Relaxed structures from a DFT study of W substituting for Al at the Σ3 (111)[1-10] symmetric tilt grain boundary in CsCl-type RuAl

They can include metastable forms and reference structures, such as a clean host or a free molecule. Learned potentials proposed many of the starting structures, and made any amorphous part.

A periodic cell (Al55Ru56W), relaxed in r2SCAN with the first 20 atoms held:
112
Lattice="8.4373 0 0 4.2186 7.3069 0 0 0 24.9677" pbc="T T T"
Al 4.219 1.218 0
Al 8.437 1.218 0
Al 6.328 4.871 0
Al 10.547 4.871 0
Ru 2.109 0 1.16
Ru 6.328 0 1.16
Ru 4.219 3.653 1.16
Ru 8.437 3.653 1.16
Al 2.109 2.436 1.958
Al 6.328 2.436 1.958
Al 4.219 6.089 1.958
Al 8.437 6.089 1.958
Al 2.109 2.436 23.01
Al 6.328 2.436 23.01
Al 4.219 6.089 23.01
Al 8.437 6.089 23.01
Ru 2.109 0 23.808
Ru 6.328 0 23.808
Ru 4.219 3.653 23.808
Ru 8.437 3.653 23.808
Ru 4.218 1.218 2.607
Ru 8.437 1.215 2.614
Ru 6.326 4.872 2.615
Ru 10.549 4.872 2.614
Al 8.438 3.652 3.738
Al 4.219 3.655 3.752
Al 6.326 7.304 3.751
Al 10.549 7.305 3.752
Ru 2.106 2.437 4.481
Ru 6.332 2.437 4.481
Ru 4.219 6.088 4.488
Ru 8.438 6.084 4.481
Al 4.219 1.218 5.291
Al 8.438 1.212 5.355
Al 6.323 4.874 5.355
Al 10.552 4.874 5.355
Ru 8.438 3.654 6.218
Ru 2.126 0.01 6.252
Ru 6.313 0.01 6.252
Ru 4.219 3.636 6.253
Al 2.097 2.444 7.095
Al 6.341 2.444 7.095
Al 4.22 6.091 7.103
Al 8.438 6.075 7.095
Ru 4.219 1.219 7.977
Ru 8.438 1.221 7.976
Ru 6.329 4.873 7.975
Ru 10.547 4.873 7.975
Al 8.438 3.656 8.713
Al 4.22 3.684 8.763
Al 6.304 7.295 8.763
Al 10.572 7.295 8.763
Ru 2.091 2.449 9.765
Ru 6.348 2.448 9.766
Ru 4.22 6.091 9.825
Ru 8.438 6.069 9.767
W 4.22 1.22 10.479
Al 8.438 1.215 10.529
Al 6.326 4.874 10.528
Al 10.551 4.874 10.528
Ru 8.439 3.654 11.343
Ru 2.12 0.006 11.37
Ru 6.319 0.006 11.371
Ru 4.22 3.644 11.371
Al 2.115 2.436 12.438
Al 6.324 2.437 12.439
Al 8.438 6.098 12.439
Al 4.22 6.093 12.475
Ru 2.104 0 13.697
Ru 4.218 3.662 13.697
Ru 8.437 3.656 13.675
Ru 10.552 7.306 13.697
Al 4.219 1.221 14.441
Al 8.437 1.221 14.456
Al 6.328 4.874 14.456
Al 10.545 4.874 14.456
Ru 2.108 2.44 15.093
Ru 6.329 2.44 15.093
Ru 4.218 6.092 15.112
Ru 8.437 6.091 15.093
Al 2.109 0.004 16.264
Al 6.328 0.004 16.264
Al 4.218 3.658 16.264
Al 8.438 3.657 16.254
Ru 4.218 1.221 16.978
Ru 8.437 1.224 16.985
Ru 6.33 4.873 16.985
Ru 10.545 4.874 16.985
Al 2.109 2.438 17.855
Al 6.327 2.438 17.855
Al 4.219 6.092 17.856
Al 8.437 6.093 17.855
Ru 2.11 0.002 18.739
Ru 6.328 0.001 18.739
Ru 4.218 3.655 18.739
Ru 8.437 3.655 18.736
Al 4.219 1.218 19.611
Al 8.437 1.218 19.615
Al 6.328 4.872 19.615
Al 10.546 4.872 19.615
Ru 2.109 2.435 20.483
Ru 6.328 2.435 20.483
Ru 4.218 6.089 20.483
Ru 8.437 6.089 20.484
Al 6.328 0 21.223
Al 4.219 3.653 21.223
Al 8.437 3.653 21.222
Al 6.328 7.306 21.223
Ru 4.218 1.217 22.356
Ru 8.437 1.217 22.357
Ru 6.328 4.871 22.357
Ru 10.547 4.871 22.357

A periodic cell (Al55Ru56W), relaxed in r2SCAN with the first 20 atoms held:
112
Lattice="8.4373 0 0 4.2186 7.3069 0 0 0 24.9677" pbc="T T T"
Al 4.219 1.218 0
Al 8.437 1.218 0
Al 6.328 4.871 0
Al 10.547 4.871 0
Ru 2.109 0 1.16
Ru 6.328 0 1.16
Ru 4.219 3.653 1.16
Ru 8.437 3.653 1.16
Al 2.109 2.436 1.958
Al 6.328 2.436 1.958
Al 4.219 6.089 1.958
Al 8.437 6.089 1.958
Al 2.109 2.436 23.01
Al 6.328 2.436 23.01
Al 4.219 6.089 23.01
Al 8.437 6.089 23.01
Ru 2.109 0 23.808
Ru 6.328 0 23.808
Ru 4.219 3.653 23.808
Ru 8.437 3.653 23.808
Ru 4.22 1.216 2.611
Ru 8.436 1.216 2.611
Ru 6.328 4.871 2.615
Ru 10.547 4.872 2.611
Al 4.22 3.653 3.745
Al 8.437 3.652 3.745
Al 6.328 7.304 3.744
Al 10.547 7.305 3.742
Ru 2.11 2.434 4.474
Ru 6.328 2.433 4.484
Ru 4.218 6.088 4.484
Ru 8.439 6.089 4.484
Al 4.218 1.218 5.347
Al 8.439 1.218 5.347
Al 6.329 4.871 5.348
Al 10.547 4.869 5.348
Ru 6.328 0 6.225
Ru 4.223 3.655 6.231
Ru 8.434 3.655 6.23
Ru 6.329 7.303 6.23
Al 2.11 2.437 7.063
Al 6.329 2.437 7.113
Al 4.22 6.09 7.112
Al 8.437 6.09 7.112
Ru 4.222 1.218 7.969
Ru 8.435 1.218 7.968
Ru 6.329 4.873 7.967
Ru 10.548 4.878 7.969
Al 6.329 0.003 8.722
Al 4.225 3.659 8.728
Al 8.433 3.659 8.727
Al 6.329 7.301 8.727
Ru 2.111 2.435 9.71
Ru 6.329 2.433 9.853
Ru 4.215 6.093 9.852
Ru 8.444 6.094 9.852
Al 4.198 1.232 10.516
Al 8.46 1.232 10.516
Al 10.548 4.846 10.516
Al 6.329 4.875 10.475
Ru 2.11 0.048 11.31
Ru 6.329 0.002 11.322
Ru 4.181 3.633 11.309
Ru 8.477 3.632 11.308
W 2.109 2.444 12.484
Al 6.328 2.471 12.484
Al 4.245 6.077 12.484
Al 8.41 6.077 12.484
Ru 6.327 0.002 13.646
Ru 2.108 0.048 13.658
Ru 4.178 3.632 13.659
Ru 8.475 3.633 13.658
Al 4.196 1.232 14.452
Al 8.458 1.232 14.452
Al 10.545 4.846 14.452
Al 6.327 4.875 14.493
Ru 6.326 2.433 15.115
Ru 4.212 6.094 15.116
Ru 8.441 6.094 15.116
Ru 2.108 2.435 15.258
Al 6.327 0.004 16.246
Al 4.223 3.659 16.241
Al 8.431 3.659 16.24
Al 6.327 7.301 16.241
Ru 4.221 1.218 16.999
Ru 8.434 1.218 16.999
Ru 6.327 4.873 17.001
Ru 10.546 4.878 16.999
Al 2.108 2.437 17.905
Al 6.327 2.437 17.855
Al 4.218 6.09 17.855
Al 8.436 6.09 17.855
Ru 6.327 0 18.742
Ru 4.221 3.656 18.738
Ru 8.433 3.656 18.737
Ru 6.327 7.303 18.738
Al 4.217 1.218 19.62
Al 8.438 1.218 19.62
Al 6.327 4.871 19.62
Al 10.546 4.869 19.62
Ru 2.108 2.434 20.494
Ru 6.327 2.433 20.484
Ru 4.217 6.089 20.484
Ru 8.438 6.088 20.483
Al 4.219 3.653 21.223
Al 8.436 3.653 21.223
Al 6.328 7.304 21.224
Al 10.546 7.305 21.226
Ru 4.22 1.216 22.357
Ru 8.436 1.216 22.357
Ru 6.328 4.871 22.353
Ru 10.546 4.872 22.357

A slab (Al55Ru56W, net moment 7 μB), relaxed in r2SCAN with the first 20 atoms held:
112
Lattice="8.4373 0 0 4.2186 7.3069 0 0 0 36.33" pbc="T T F"
Al 2.105 2.441 15.773
Al 6.323 2.441 15.773
Al 4.214 6.095 15.773
Al 8.433 6.095 15.773
Ru 2.105 0.006 16.574
Ru 6.323 0.006 16.574
Ru 4.214 3.659 16.574
Ru 8.433 3.659 16.574
Al 4.214 1.224 17.731
Al 8.433 1.224 17.731
Al 6.323 4.877 17.731
Al 10.542 4.877 17.731
Ru 2.105 0.006 18.892
Ru 6.323 0.006 18.892
Ru 4.214 3.659 18.892
Ru 8.433 3.659 18.892
Al 2.105 2.441 19.678
Al 6.323 2.441 19.678
Al 4.214 6.095 19.678
Al 8.433 6.095 19.678
Ru 2.106 0.004 6.399
Ru 6.329 0.028 6.515
Ru 8.413 3.646 6.512
Ru 4.23 3.65 6.517
Al 4.164 1.192 7.167
Al 8.489 1.195 7.167
Al 6.326 4.936 7.168
Al 10.538 4.878 7.172
Ru 6.325 2.441 7.875
Ru 2.107 2.502 7.967
Ru 4.161 6.064 7.964
Ru 8.484 6.066 7.969
W 2.105 0.006 8.839
Al 6.322 0.003 8.98
Al 4.212 3.661 8.981
Al 8.437 3.662 8.978
Ru 4.207 1.22 9.747
Ru 8.44 1.22 9.746
Ru 6.324 4.886 9.746
Ru 10.542 4.877 9.765
Al 6.324 2.442 10.62
Al 2.105 2.454 10.626
Al 4.205 6.09 10.626
Al 8.443 6.09 10.627
Ru 2.105 0.006 11.472
Ru 6.324 0.017 11.476
Ru 4.224 3.654 11.477
Ru 8.423 3.654 11.476
Al 4.212 1.223 12.385
Al 8.435 1.223 12.385
Al 6.324 4.88 12.385
Al 10.542 4.878 12.386
Ru 2.105 2.438 13.236
Ru 6.324 2.442 13.243
Ru 4.218 6.097 13.236
Ru 8.429 6.097 13.237
Al 2.105 0.006 13.988
Al 6.324 0.003 13.977
Al 4.212 3.661 13.977
Al 8.435 3.661 13.977
Ru 4.214 1.224 15.112
Ru 8.432 1.224 15.112
Ru 6.324 4.877 15.113
Ru 10.542 4.877 15.114
Ru 4.214 1.224 20.354
Ru 8.432 1.224 20.354
Ru 6.324 4.877 20.354
Ru 10.542 4.877 20.354
Al 2.105 0.005 21.483
Al 6.323 0.005 21.484
Al 4.214 3.659 21.484
Al 8.433 3.659 21.484
Ru 2.105 2.441 22.214
Ru 6.323 2.441 22.214
Ru 4.214 6.095 22.214
Ru 8.433 6.095 22.214
Al 4.214 1.223 23.08
Al 8.433 1.223 23.08
Al 6.323 4.877 23.08
Al 10.542 4.877 23.08
Ru 2.105 0.006 23.98
Ru 6.323 0.005 23.98
Ru 4.214 3.659 23.98
Ru 8.433 3.659 23.98
Al 2.105 2.441 24.809
Al 6.323 2.441 24.809
Al 4.214 6.094 24.809
Al 8.433 6.094 24.809
Ru 4.214 1.222 25.696
Ru 8.433 1.222 25.696
Ru 6.323 4.876 25.696
Ru 10.542 4.876 25.696
Al 2.105 0.004 26.571
Al 6.323 0.004 26.571
Al 4.214 3.658 26.571
Al 8.433 3.658 26.571
Ru 2.105 2.439 27.387
Ru 6.323 2.439 27.387
Ru 4.214 6.093 27.387
Ru 8.433 6.093 27.387
Al 4.214 1.222 28.25
Al 8.433 1.222 28.25
Al 6.323 4.876 28.25
Al 10.542 4.876 28.25
Ru 2.105 0.004 29.177
Ru 6.323 0.004 29.177
Ru 4.214 3.658 29.177
Ru 8.433 3.658 29.177
Al 2.105 2.438 29.837
Al 6.323 2.438 29.837
Al 4.214 6.091 29.837
Al 8.433 6.091 29.837

A slab (Al55Ru56W, net moment 5.5 μB), relaxed in r2SCAN with the first 20 atoms held:
112
Lattice="8.4373 0 0 4.2186 7.3069 0 0 0 36.33" pbc="T T F"
Al 2.105 2.441 15.773
Al 6.323 2.441 15.773
Al 4.214 6.095 15.773
Al 8.433 6.095 15.773
Ru 2.105 0.006 16.574
Ru 6.323 0.006 16.574
Ru 4.214 3.659 16.574
Ru 8.433 3.659 16.574
Al 4.214 1.224 17.731
Al 8.433 1.224 17.731
Al 6.323 4.877 17.731
Al 10.542 4.877 17.731
Ru 2.105 0.006 18.892
Ru 6.323 0.006 18.892
Ru 4.214 3.659 18.892
Ru 8.433 3.659 18.892
Al 2.105 2.441 19.678
Al 6.323 2.441 19.678
Al 4.214 6.095 19.678
Al 8.433 6.095 19.678
Ru 4.335 3.732 6.391
Ru 8.302 3.733 6.39
Ru 6.319 7.171 6.39
Ru 6.321 0.006 6.603
Al 4.118 1.277 7.191
Al 8.522 1.279 7.19
Al 10.537 4.77 7.19
W 6.319 4.879 7.264
Ru 6.32 2.35 7.938
Ru 4.129 6.144 7.938
Ru 8.51 6.143 7.94
Ru 2.102 2.442 8.015
Al 2.102 0.035 8.912
Al 4.188 3.647 8.911
Al 8.454 3.647 8.91
Al 6.32 0.008 9.065
Ru 6.321 4.878 9.746
Ru 4.21 1.226 9.769
Ru 8.431 1.226 9.768
Ru 10.54 4.877 9.768
Al 2.102 2.443 10.631
Al 6.321 2.426 10.626
Al 4.198 6.105 10.626
Al 8.444 6.104 10.626
Ru 6.321 0.006 11.521
Ru 4.229 3.67 11.457
Ru 8.413 3.67 11.456
Ru 6.321 7.294 11.457
Al 4.204 1.23 12.381
Al 8.439 1.23 12.381
Al 6.322 4.879 12.424
Al 10.54 4.869 12.381
Ru 2.103 2.443 13.237
Ru 6.322 2.439 13.242
Ru 4.21 6.098 13.242
Ru 8.434 6.098 13.242
Al 2.104 0.007 13.97
Al 6.322 0.007 14.001
Al 4.212 3.66 13.97
Al 8.432 3.66 13.97
Ru 4.21 1.227 15.108
Ru 8.436 1.227 15.108
Ru 6.323 4.878 15.114
Ru 10.542 4.874 15.108
Ru 4.214 1.224 20.355
Ru 8.433 1.224 20.355
Ru 6.324 4.877 20.355
Ru 10.542 4.877 20.355
Al 2.105 0.005 21.484
Al 6.323 0.005 21.483
Al 4.214 3.659 21.484
Al 8.433 3.659 21.484
Ru 2.105 2.441 22.214
Ru 6.323 2.441 22.214
Ru 4.214 6.095 22.214
Ru 8.433 6.095 22.214
Al 4.214 1.224 23.081
Al 8.433 1.224 23.08
Al 6.323 4.877 23.08
Al 10.542 4.877 23.081
Ru 2.105 0.006 23.98
Ru 6.323 0.006 23.98
Ru 4.214 3.659 23.981
Ru 8.433 3.659 23.981
Al 2.105 2.441 24.809
Al 6.323 2.441 24.809
Al 4.214 6.094 24.809
Al 8.433 6.094 24.809
Ru 4.214 1.222 25.696
Ru 8.433 1.222 25.696
Ru 6.323 4.876 25.696
Ru 10.542 4.876 25.696
Al 2.105 0.004 26.571
Al 6.323 0.004 26.571
Al 4.214 3.658 26.571
Al 8.433 3.658 26.571
Ru 2.105 2.439 27.387
Ru 6.323 2.439 27.387
Ru 4.214 6.093 27.387
Ru 8.433 6.093 27.387
Al 4.214 1.222 28.251
Al 8.433 1.222 28.251
Al 6.323 4.876 28.25
Al 10.542 4.876 28.251
Ru 2.105 0.004 29.178
Ru 6.323 0.004 29.177
Ru 4.214 3.658 29.178
Ru 8.433 3.658 29.178
Al 2.105 2.438 29.837
Al 6.323 2.438 29.837
Al 4.214 6.091 29.837
Al 8.433 6.092 29.837

A slab (Al55Ru56W, net moment 9 μB), relaxed in r2SCAN with the first 20 atoms held:
112
Lattice="8.4373 0 0 4.2186 7.3069 0 0 0 36.33" pbc="T T F"
Al 2.105 2.441 15.773
Al 6.323 2.441 15.773
Al 4.214 6.095 15.773
Al 8.433 6.095 15.773
Ru 2.105 0.006 16.574
Ru 6.323 0.006 16.574
Ru 4.214 3.659 16.574
Ru 8.433 3.659 16.574
Al 4.214 1.224 17.731
Al 8.433 1.224 17.731
Al 6.323 4.877 17.731
Al 10.542 4.877 17.731
Ru 2.105 0.006 18.892
Ru 6.323 0.006 18.892
Ru 4.214 3.659 18.892
Ru 8.433 3.659 18.892
Al 2.105 2.441 19.678
Al 6.323 2.441 19.678
Al 4.214 6.095 19.678
Al 8.433 6.095 19.678
Ru 4.049 3.619 6.488
Ru 8.267 3.622 6.491
Ru 6.489 7.274 6.49
Ru 10.708 7.273 6.489
Al 4.371 1.215 7.216
Al 8.588 1.216 7.216
Al 6.166 4.869 7.215
Al 10.387 4.869 7.216
Ru 2.209 2.452 7.918
Ru 6.428 2.453 7.918
Ru 4.109 6.107 7.919
Ru 8.328 6.105 7.917
Al 2.059 0.01 8.976
Al 6.278 0.011 8.976
Al 4.259 3.664 8.976
Al 8.479 3.664 8.976
Ru 4.206 1.226 9.762
Ru 8.425 1.226 9.762
Ru 6.331 4.88 9.762
Ru 10.55 4.88 9.762
Al 2.102 2.443 10.618
Al 6.321 2.443 10.618
Al 4.217 6.096 10.619
Al 8.435 6.096 10.618
Ru 2.104 0.005 11.483
Ru 6.322 0.005 11.483
Ru 4.215 3.659 11.483
Ru 8.434 3.659 11.483
Al 4.215 1.224 12.383
Al 8.434 1.224 12.383
Al 6.322 4.877 12.383
Al 10.541 4.877 12.383
Ru 2.107 2.442 13.242
Ru 6.325 2.442 13.242
Ru 4.212 6.095 13.241
Ru 8.431 6.095 13.242
Al 2.103 0.006 13.98
Al 6.322 0.006 13.979
Al 4.216 3.659 13.979
Al 8.434 3.659 13.98
Ru 4.213 1.224 15.11
Ru 8.432 1.224 15.111
Ru 6.324 4.877 15.111
Ru 10.543 4.877 15.111
Ru 4.214 1.223 20.351
Ru 8.433 1.224 20.351
Ru 6.324 4.877 20.351
Ru 10.541 4.877 20.351
Al 2.104 0.004 21.485
Al 6.324 0.004 21.485
Al 4.214 3.659 21.485
Al 8.433 3.659 21.483
Ru 2.102 2.442 22.214
Ru 6.326 2.442 22.214
Ru 4.214 6.094 22.208
Ru 8.433 6.092 22.214
Al 4.214 1.224 23.059
Al 8.433 1.22 23.089
Al 6.321 4.878 23.088
Al 10.545 4.878 23.088
Ru 2.117 0.012 23.986
Ru 6.312 0.012 23.986
Ru 4.214 3.646 23.987
Ru 8.433 3.659 23.977
Al 2.103 2.441 24.812
Al 6.325 2.441 24.812
Al 4.214 6.096 24.781
Al 8.433 6.093 24.813
Ru 4.214 1.223 25.745
Ru 8.433 1.229 25.714
Ru 6.327 4.874 25.713
Ru 10.539 4.874 25.713
Al 8.433 3.66 26.549
Al 2.096 0 26.556
Al 6.333 0 26.556
Al 4.215 3.669 26.556
Ru 2.091 2.449 27.405
Ru 6.338 2.45 27.405
Ru 4.214 6.095 27.369
Ru 8.433 6.078 27.405
W 4.215 1.223 28.319
Al 8.433 1.234 28.271
Al 6.332 4.872 28.271
Al 10.534 4.872 28.271
Ru 2.097 0.001 29.141
Ru 6.332 0.001 29.141
Ru 4.214 3.667 29.14
Ru 8.433 3.66 29.195
Al 4.214 6.092 29.842
Al 2.146 2.418 29.904
Al 6.283 2.418 29.903
Al 8.433 6.143 29.903
